Relaxed structures: Cmce Ga(100) on R-3c Ti2O3(0001)

2 cells of Ga(100) on 3 of Ti2O3(0001), with [011] along [10-10]; the film is strained by +0.9% and −1.7% in the plane and +0.7% along its normal. The learned potential PET-MAD placed the film on the substrate, for up to three pairs of terminations. DFT then relaxed up to 6 Å on each side of the interface, with the rest of the substrate held and the rest of the film rigid, and the same atoms of each slab alone.

The interface (Ga48O54Ti36), relaxed in r2SCAN+rVV10:
138
Lattice="0 8.8162 0 -7.635 -4.4081 0 0 0 40.32" pbc="T T F"
Ti -7.632 1.467 7.173
Ti -2.542 1.467 7.173
Ti -5.087 5.875 7.173
O -6.003 -1.461 7.664
O -3.372 -0.062 7.667
O -5.893 1.516 7.673
O -0.802 1.516 7.673
O -3.458 2.947 7.664
O -5.917 4.346 7.667
O -0.827 4.346 7.667
O -3.348 5.924 7.673
O -0.913 7.355 7.664
Ti -5.089 -0.007 8.71
Ti -2.544 4.401 8.71
Ti 0.001 8.809 8.71
Ti -7.634 -1.466 8.851
Ti -2.544 -1.466 8.851
Ti -5.089 2.942 8.851
O -6.837 -2.971 9.942
O -4.241 -1.41 9.947
O -6.735 -0.035 9.949
O -1.645 -0.035 9.949
O -4.292 1.437 9.942
O -6.786 2.998 9.947
O -1.696 2.998 9.947
O -4.19 4.374 9.949
O -1.747 5.845 9.942
Ti -2.546 1.466 10.966
Ti -5.091 5.875 10.966
Ti -0.001 5.875 10.966
Ti -5.09 -0.002 11.236
Ti -2.545 4.406 11.236
Ti 0 8.814 11.236
O -5.891 -1.552 12.254
O -3.346 0.082 12.254
O -6.034 1.469 12.254
O -0.944 1.469 12.254
O -3.346 2.856 12.254
O -5.891 4.491 12.254
O -0.801 4.491 12.254
O -3.489 5.878 12.254
O -0.801 7.264 12.254
Ti -2.545 -1.469 13.246
Ti -5.09 2.939 13.246
Ti 0 2.939 13.246
Ti -5.09 -2.939 13.557
Ti -2.545 1.469 13.557
Ti 0 5.878 13.557
O -6.834 -2.856 14.549
O -4.146 -1.469 14.549
O -6.834 -0.083 14.549
O -1.744 -0.083 14.549
O -4.289 1.552 14.549
O -6.691 2.939 14.549
O -1.601 2.939 14.549
O -4.289 4.326 14.549
O -1.744 5.96 14.549
Ti -5.087 0 15.53
Ti -2.547 4.408 15.533
Ti -0.001 8.815 15.534
Ti -5.087 2.94 15.848
Ti 0 2.94 15.849
Ti -2.541 7.346 15.858
O -5.861 -1.422 16.817
O -3.466 0.031 16.833
O -5.924 1.384 16.822
O -0.839 1.381 16.825
O -3.325 2.985 16.829
O -6.019 4.435 16.828
O -0.919 4.449 16.819
O -3.385 5.792 16.823
O -0.774 7.405 16.834
Ti -5.114 -2.938 17.887
Ti -7.615 1.469 17.898
Ti -2.527 1.48 17.901
Ti -7.628 -4.392 18.115
Ti -5.102 -0.006 18.099
Ti -2.528 4.393 18.085
O -4.264 -1.533 19.045
O -6.846 0.011 19.047
O -1.642 5.885 19.039
O -6.734 -2.885 19.069
O -1.737 0.035 19.075
O -4.184 1.456 19.068
O -6.795 2.884 19.057
O -1.665 2.881 19.06
O -4.256 4.475 19.068
Ti -5.056 2.954 19.753
Ti -2.551 7.33 19.772
Ti 0 2.945 19.928
Ga -6.59 -3.498 21.993
Ga -4.918 -1.587 21.953
Ga -6.333 0.536 21.965
Ga -1.515 0.929 21.972
Ga -2.931 3.06 21.965
Ga -1.269 4.981 22.025
Ga -5.551 2.972 22.268
Ga -2.335 7.335 22.32
Ga -2.947 1.516 24.239
Ga -7.493 -0.258 24.333
Ga -4.878 -0.05 24.253
Ga -0.323 1.721 24.336
Ga -4.091 3.893 24.299
Ga -3.778 6.351 24.314
Ga -6.828 3.773 24.366
Ga -1.018 6.496 24.373
Ga -6.695 -3.413 26.542
Ga -4.949 -1.688 26.538
Ga -6.139 0.658 26.533
Ga -1.701 0.82 26.524
Ga -5.516 3.037 26.543
Ga -2.894 3.157 26.532
Ga -1.149 4.88 26.546
Ga -2.32 7.256 26.546
Ga -7.453 -0.255 28.74
Ga -4.83 -0.105 28.731
Ga -3.001 1.582 28.735
Ga -0.374 1.735 28.736
Ga -6.818 3.786 28.735
Ga -4.192 3.939 28.736
Ga -3.636 6.358 28.74
Ga -1.012 6.507 28.731
Ga -6.776 -3.362 30.963
Ga -4.869 -1.776 30.963
Ga -6.031 0.616 30.971
Ga -1.793 0.857 30.964
Ga -5.61 3.061 30.964
Ga -2.959 3.25 30.963
Ga -1.051 4.836 30.963
Ga -2.213 7.228 30.971
Ga -7.266 -0.291 33.219
Ga -4.704 -0.263 33.22
Ga -3.139 1.73 33.211
Ga -0.572 1.763 33.22
Ga -6.956 3.934 33.211
Ga -4.389 3.967 33.22
Ga -3.449 6.322 33.219
Ga -0.886 6.349 33.22

The strained slab of Cmce Ga(100) alone (Ga48), relaxed in r2SCAN+rVV10:
48
Lattice="0 8.8162 0 -7.635 -4.4081 0 0 0 25.6" pbc="T T F"
Ga -6.62 -3.557 7.259
Ga -5.002 -1.597 7.266
Ga -6.253 0.643 7.264
Ga -1.548 0.82 7.259
Ga -5.365 3.024 7.259
Ga -2.802 3.055 7.259
Ga -1.184 5.016 7.265
Ga -2.436 7.255 7.263
Ga -7.487 -0.258 9.503
Ga -4.832 -0.067 9.5
Ga -2.957 1.537 9.503
Ga -0.302 1.724 9.497
Ga -6.775 3.741 9.503
Ga -4.12 3.928 9.497
Ga -3.669 6.354 9.504
Ga -1.014 6.545 9.5
Ga -6.676 -3.429 11.715
Ga -4.933 -1.712 11.714
Ga -6.114 0.654 11.713
Ga -1.676 0.818 11.712
Ga -5.493 3.022 11.712
Ga -2.858 3.183 11.715
Ga -1.115 4.9 11.715
Ga -2.296 7.267 11.713
Ga -7.433 -0.255 13.904
Ga -4.809 -0.106 13.895
Ga -2.981 1.582 13.899
Ga -0.354 1.735 13.9
Ga -6.798 3.786 13.899
Ga -4.171 3.939 13.9
Ga -3.615 6.357 13.904
Ga -0.992 6.506 13.895
Ga -6.756 -3.362 16.127
Ga -4.848 -1.776 16.127
Ga -6.011 0.616 16.134
Ga -1.773 0.857 16.128
Ga -5.59 3.061 16.128
Ga -2.938 3.25 16.127
Ga -1.031 4.836 16.127
Ga -2.193 7.228 16.134
Ga -7.246 -0.291 18.383
Ga -4.684 -0.263 18.384
Ga -3.119 1.729 18.375
Ga -0.551 1.763 18.384
Ga -6.936 3.933 18.375
Ga -4.369 3.967 18.384
Ga -3.429 6.321 18.383
Ga -0.866 6.349 18.384
